Relaxed structures: In0.6875Ga0.3125P/In0.6875Al0.3125P on In0.6875Ga0.3125P(001)

Each layer is strained to the substrate's lattice, and an alloy is one quasirandom cell.

A superlattice of the two layers (Al6Ga6In36P48), relaxed in r2SCAN:
96
Lattice="8.1232 0 0 0 8.1232 0 0 0 34.4965" pbc="T T T"
In 0.011 4.051 0.645
Ga 4.053 0.008 0.732
In 4.052 4.052 0.687
In 0.011 0.01 0.764
P 2.152 0.009 2.149
P 5.973 0.017 2.121
P 6.103 4.045 2.13
P 2.021 4.055 2.161
In 2.074 6.086 3.645
In 6.055 6.084 3.593
In 2.072 2.04 3.665
In 6.052 2.04 3.652
P 8.103 6.102 5.048
P 8.119 2.024 5.1
P 4.066 2.142 5.222
P 4.091 5.987 5.17
Ga 4.082 4.088 6.582
In 8.097 4.086 6.568
In 4.084 8.105 6.561
In 8.094 8.102 6.564
P 2.136 4.163 7.93
P 5.982 4.063 8.019
P 2.028 8.024 8
P 6.088 0.002 8.088
In 2.061 2.044 9.332
Ga 6.052 2.037 9.341
Ga 2.066 6.085 9.32
Ga 6.059 6.087 9.33
P 8.017 2.07 10.642
P 0.001 6.051 10.552
P 4.063 6.172 10.663
P 4.158 1.945 10.752
In 8.104 8.097 12.041
In 4.083 4.083 12.117
In 8.097 4.087 12.149
Ga 4.087 8.098 12.068
P 2.13 8.116 13.41
P 5.998 8.092 13.462
P 2.046 4.063 13.593
P 6.072 4.079 13.649
In 2.073 1.969 14.998
In 6.051 1.966 15.02
In 2.074 6.15 15.011
In 6.052 6.149 15.071
P 0.009 1.983 16.445
P 0.018 6.135 16.474
P 4.053 1.907 16.571
P 4.045 6.212 16.6
In 0.012 4.05 17.892
In 4.052 4.05 17.935
In 0.012 0.007 18.011
Al 4.053 0.007 17.981
P 2.152 0.008 19.396
P 5.975 0.015 19.366
P 6.104 4.044 19.379
P 2.021 4.053 19.411
In 6.059 6.086 20.842
In 2.07 2.036 20.915
In 6.057 2.036 20.898
In 2.072 6.087 20.895
P 8.104 6.102 22.302
P 8.119 2.024 22.352
P 4.091 5.985 22.419
P 4.069 2.137 22.469
Al 4.084 4.083 23.824
In 8.097 4.084 23.822
In 4.088 8.103 23.813
In 8.096 8.104 23.818
P 2.141 4.168 25.178
P 5.978 4.064 25.274
P 2.03 8.021 25.256
P 6.091 0.001 25.353
In 2.068 2.048 26.581
Al 6.059 2.042 26.586
Al 2.064 6.082 26.578
Al 6.062 6.084 26.582
P 0.001 6.051 27.793
P 8.022 2.071 27.888
P 4.065 6.18 27.905
P 4.168 1.945 28.001
Al 4.083 8.101 29.322
In 8.104 8.098 29.291
In 4.084 4.087 29.363
In 8.101 4.088 29.399
P 2.128 8.117 30.66
P 5.996 8.095 30.709
P 2.049 4.066 30.844
P 6.073 4.081 30.897
In 2.071 1.969 32.248
In 6.053 1.966 32.27
In 2.073 6.153 32.264
In 6.055 6.152 32.32
P 0.009 1.986 33.696
P 0.017 6.136 33.726
P 4.053 1.91 33.818
P 4.047 6.212 33.846
